Relaxed structures from a DFT study of these cases:
- the reaction Mg* + 2 F* + Hhfac(g) → Mg vacancy + MgF(hfac)(g) + HF(g) at a top Mg atom (originally bonded to 5 F) on MgF2(110)
- the vacancy left by removing a top Mg atom (originally bonded to 5 F) and 2 F on MgF2(110)
- the etch reaction MgF2(s) + Hhfac(g) → MgF(hfac)(g) + HF(g) of bulk MgF2 (P42/mnm)
- a top Mg atom (originally bonded to 5 F) carrying 1 hfac (the surface has 1 F fewer) on MgF2(110)
- the reaction Mg* + F* + Hhfac(g) → Mg(hfac)* + HF(g) at a top Mg atom (originally bonded to 5 F) on MgF2(110)
- the reaction Mg(hfac)* + F* → Mg vacancy + MgF(hfac)(g) at a top Mg atom (originally bonded to 5 F) on MgF2(110)
- the reaction Mg* + 2 F* → Mg vacancy + MgF2(g) at a top Mg atom (originally bonded to 5 F) on MgF2(110)

They can include metastable forms and reference structures, such as a clean host or a free molecule. Learned potentials proposed many of the starting structures, and made any amorphous part.

A slab (C5F101HMg48O2), relaxed in r2SCAN+rVV10 with the first 40 atoms held:
157
Lattice="13.0206 0 0 6.5103 12.1487 0 0 0 30" pbc="T T F"
F 0.002 -0.001 6
F 6.512 -0.001 6
F 6.512 3.036 6
F 13.023 3.036 6
F 6.512 6.074 6
F 13.022 6.073 6
F 6.512 9.111 6
F 13.022 9.111 6
Mg 6.51 1.518 7.135
Mg 13.02 1.518 7.135
Mg 6.51 4.555 7.135
Mg 13.02 4.555 7.135
Mg 6.51 7.592 7.135
Mg 13.02 7.592 7.135
Mg 6.51 10.629 7.135
Mg 13.02 10.629 7.135
F 2.028 1.517 7.167
F 4.482 1.518 7.162
F 8.538 1.517 7.167
F 10.992 1.518 7.162
F 4.481 4.555 7.162
F 8.538 4.554 7.167
F 10.992 4.554 7.162
F 15.048 4.555 7.167
F 4.481 7.592 7.163
F 8.538 7.591 7.167
F 10.992 7.591 7.162
F 15.048 7.592 7.167
F 8.538 10.629 7.167
F 10.992 10.629 7.162
F 15.048 10.629 7.167
F 17.503 10.629 7.162
Mg 3.255 -0.001 7.346
Mg 9.765 -0.001 7.346
Mg 3.255 3.036 7.346
Mg 9.765 3.036 7.346
Mg 3.255 6.074 7.346
Mg 9.765 6.073 7.346
Mg 9.765 9.11 7.346
Mg 16.275 9.111 7.346
F 6.508 0.006 8.538
F 6.508 3.035 8.547
F 6.508 6.069 8.543
F 6.506 9.109 8.548
F 13.017 9.11 8.547
F 13.017 0 8.552
F 13.017 3.036 8.554
F 13.017 6.074 8.551
F 3.266 0.014 9.268
F 9.762 0.009 9.258
F 3.271 3.027 9.274
F 9.759 3.037 9.266
F 3.265 6.062 9.259
F 9.766 6.066 9.26
F 9.769 9.113 9.256
F 16.282 9.109 9.253
Mg 0 0.001 10.537
F 1.295 1.518 10.546
F 7.806 1.52 10.543
Mg 9.768 1.524 10.547
F 11.72 1.52 10.536
Mg 6.511 3.042 10.511
Mg 13.023 3.037 10.543
F 7.81 4.558 10.536
Mg 9.771 4.552 10.547
F 11.723 4.556 10.537
F 14.318 4.555 10.534
Mg 6.515 6.087 10.509
Mg 13.024 6.071 10.537
F 5.213 7.598 10.527
F 7.813 7.598 10.511
Mg 9.769 7.591 10.523
F 11.725 7.589 10.536
F 14.319 7.592 10.523
Mg 16.275 7.592 10.52
Mg 6.513 9.115 10.532
Mg 13.022 9.105 10.531
F 7.805 10.629 10.527
Mg 9.763 10.632 10.534
F 11.724 10.62 10.521
F 14.325 10.62 10.5
Mg 16.28 10.628 10.519
F 18.233 10.628 10.529
Mg 13.023 12.132 10.494
Mg 3.254 1.519 10.594
F 5.225 1.517 10.57
Mg 3.255 4.545 10.558
F 5.222 4.561 10.553
F 9.773 3.041 11.837
F 3.24 3.054 11.848
F 9.766 6.079 11.809
F 16.261 6.095 11.793
F 9.763 9.1 11.799
F 16.271 9.114 11.802
F 9.746 12.112 11.824
F 16.285 12.136 11.798
F 12.995 3.044 12.528
F 6.556 3.065 12.52
F 6.551 6.129 12.488
F 13.022 6.075 12.526
F 6.517 9.112 12.521
F 13.042 9.104 12.52
F 13.069 12.075 12.462
F 19.5 12.144 12.522
F 4.543 1.47 13.661
Mg 6.508 1.464 13.717
Mg 3.26 6.073 13.7
Mg 9.786 6.079 13.719
Mg 9.773 9.112 13.707
Mg 16.281 9.109 13.712
Mg 16.29 12.141 13.702
F 2.021 1.504 13.836
F 8.507 1.495 13.781
Mg 3.278 3.033 13.827
Mg 9.757 3.033 13.776
F 4.535 4.599 13.754
Mg 6.516 4.627 13.808
Mg 9.76 12.144 13.77
Mg 13.034 1.52 13.938
F 8.526 4.573 13.879
F 10.987 4.555 13.94
Mg 13.036 4.553 13.949
F 15.062 4.578 13.916
F 4.492 7.594 13.896
Mg 6.519 7.613 13.938
F 8.548 7.589 13.926
F 11.004 7.6 13.9
Mg 13.03 7.592 13.938
F 15.056 7.597 13.913
Mg 6.519 10.635 13.936
F 8.537 10.605 13.895
F 11.011 10.614 13.88
Mg 13.024 10.619 13.927
F 15.054 10.634 13.928
F 17.509 10.623 13.903
F 10.976 1.511 13.955
F 6.502 0.064 15.012
F 6.506 6.057 15.05
F 0.015 0 15.077
F 13.026 3.033 15.082
O 6.529 3.054 15.123
F 13.012 6.08 15.081
F 6.503 9.117 15.083
F 13.03 9.117 15.081
O 3.762 2.808 15.779
F 3.36 0.019 16.015
F 8.994 2.699 16.14
C 6.607 2.773 16.362
C 4.298 2.087 16.624
C 7.978 3.073 16.987
C 3.422 0.908 17.094
C 5.615 2.207 17.132
F 8.112 4.387 17.173
F 2.185 1.265 17.361
F 3.922 0.221 18.109
H 5.866 1.753 18.078
F 8.188 2.45 18.139

A slab (C5F101HMg48O2), relaxed in r2SCAN+rVV10 with the first 40 atoms held:
157
Lattice="13.0206 0 0 6.5103 12.1487 0 0 0 30" pbc="T T F"
F 0.002 -0.001 6
F 6.512 -0.001 6
F 6.512 3.036 6
F 13.023 3.036 6
F 6.512 6.074 6
F 13.022 6.073 6
F 6.512 9.111 6
F 13.022 9.111 6
Mg 6.51 1.518 7.135
Mg 13.02 1.518 7.135
Mg 6.51 4.555 7.135
Mg 13.02 4.555 7.135
Mg 6.51 7.592 7.135
Mg 13.02 7.592 7.135
Mg 6.51 10.629 7.135
Mg 13.02 10.629 7.135
F 2.028 1.517 7.167
F 4.482 1.518 7.162
F 8.538 1.517 7.167
F 10.992 1.518 7.162
F 4.481 4.555 7.162
F 8.538 4.554 7.167
F 10.992 4.554 7.162
F 15.048 4.555 7.167
F 4.481 7.592 7.163
F 8.538 7.591 7.167
F 10.992 7.591 7.162
F 15.048 7.592 7.167
F 8.538 10.629 7.167
F 10.992 10.629 7.162
F 15.048 10.629 7.167
F 17.503 10.629 7.162
Mg 3.255 -0.001 7.346
Mg 9.765 -0.001 7.346
Mg 3.255 3.036 7.346
Mg 9.765 3.036 7.346
Mg 3.255 6.074 7.346
Mg 9.765 6.073 7.346
Mg 9.765 9.11 7.346
Mg 16.275 9.111 7.346
F 6.508 0.005 8.542
F 6.507 3.037 8.546
F 6.509 6.068 8.538
F 6.507 9.11 8.546
F 13.017 9.111 8.548
F 13.018 -0.001 8.551
F 13.017 3.036 8.555
F 13.017 6.074 8.552
F 3.262 0.016 9.261
F 9.762 0.008 9.258
F 3.269 3.037 9.276
F 9.757 3.037 9.267
F 3.263 6.056 9.261
F 9.763 6.065 9.261
F 9.77 9.108 9.254
F 16.279 9.111 9.252
Mg 0.001 0.003 10.537
F 1.296 1.52 10.542
F 7.806 1.516 10.542
Mg 9.768 1.523 10.55
F 11.721 1.519 10.537
Mg 6.509 3.035 10.51
Mg 13.021 3.036 10.548
F 7.806 4.555 10.542
F 11.722 4.556 10.538
F 14.317 4.553 10.542
Mg 6.513 6.089 10.496
Mg 13.023 6.071 10.538
F 5.212 7.599 10.516
F 7.813 7.602 10.505
Mg 9.769 7.592 10.526
F 11.723 7.591 10.535
F 14.316 7.594 10.523
Mg 16.273 7.591 10.515
Mg 6.511 9.115 10.531
Mg 13.02 9.107 10.534
F 7.806 10.629 10.523
Mg 9.763 10.63 10.516
F 11.721 10.622 10.518
F 14.322 10.622 10.512
Mg 16.279 10.628 10.521
F 18.234 10.629 10.53
Mg 13.021 12.135 10.506
Mg 3.253 1.531 10.578
F 5.22 1.515 10.555
Mg 3.254 4.541 10.579
F 5.221 4.559 10.558
Mg 9.769 4.55 10.55
F 9.776 3.039 11.838
F 9.768 6.084 11.807
F 16.257 6.102 11.793
F 9.762 9.111 11.802
F 16.274 9.11 11.798
F 9.749 12.119 11.794
F 16.289 12.134 11.797
F 3.246 3.035 11.872
F 6.531 3.037 12.513
F 13.001 3.035 12.533
F 6.545 6.145 12.467
F 13.013 6.075 12.524
F 6.518 9.113 12.52
F 13.025 9.11 12.523
F 13.038 12.085 12.481
F 19.522 12.146 12.524
F 4.534 1.457 13.738
F 4.532 4.614 13.726
Mg 6.506 4.624 13.743
Mg 9.782 6.077 13.718
Mg 16.265 6.075 13.699
Mg 9.768 9.112 13.714
Mg 16.277 9.108 13.709
Mg 9.756 12.146 13.7
Mg 16.288 12.14 13.704
Mg 6.508 1.462 13.778
F 8.507 1.486 13.769
Mg 9.748 3.031 13.783
F 8.512 4.577 13.826
F 2.037 1.496 13.907
F 10.975 1.509 13.95
Mg 3.3 3.035 13.885
F 10.977 4.555 13.945
F 15.057 4.575 13.91
F 4.486 7.592 13.901
Mg 6.512 7.606 13.936
F 8.542 7.589 13.927
F 10.996 7.602 13.899
Mg 13.023 7.591 13.939
F 15.048 7.601 13.903
Mg 6.512 10.632 13.937
F 8.537 10.62 13.905
F 10.996 10.631 13.914
Mg 13.024 10.622 13.942
F 15.052 10.629 13.916
F 17.507 10.619 13.895
Mg 13.032 1.52 13.953
Mg 13.032 4.551 13.954
F 6.531 0.046 15.043
F 6.494 6.029 15.023
F 13.015 3.035 15.087
O 6.541 3.062 15.101
F 13.009 6.081 15.078
F 6.507 9.11 15.08
F 13.021 9.113 15.081
F 19.524 12.141 15.079
O 3.757 3.039 15.844
F 9.013 2.823 16.033
C 6.656 3.181 16.362
F 8.39 4.731 16.85
C 8.095 3.43 16.864
C 4.272 3.143 16.962
C 5.648 3.188 17.298
F 2.568 4.424 17.953
F 2.384 2.266 18.081
F 8.315 2.956 18.081
C 3.248 3.281 18.114
H 5.911 3.285 18.339
F 3.82 3.305 19.326

A molecule (C5F7HMgO2), relaxed in r2SCAN+rVV10:
16
C5F7HMgO2
Mg -1.553 2.154 0.08
F -2.577 3.569 0.133
O -0.131 1.552 -1.094
C 0.52 0.477 -0.992
C 1.585 0.294 -2.085
F 1.005 0.308 -3.291
F 2.465 1.3 -2.033
F 2.259 -0.856 -1.961
C 0.368 -0.513 -0.02
C -0.582 -0.392 0.994
C -0.705 -1.513 2.04
F -0.475 -1.018 3.262
F 0.158 -2.514 1.827
F -1.943 -2.019 2.019
O -1.39 0.558 1.174
H 0.997 -1.387 -0.054
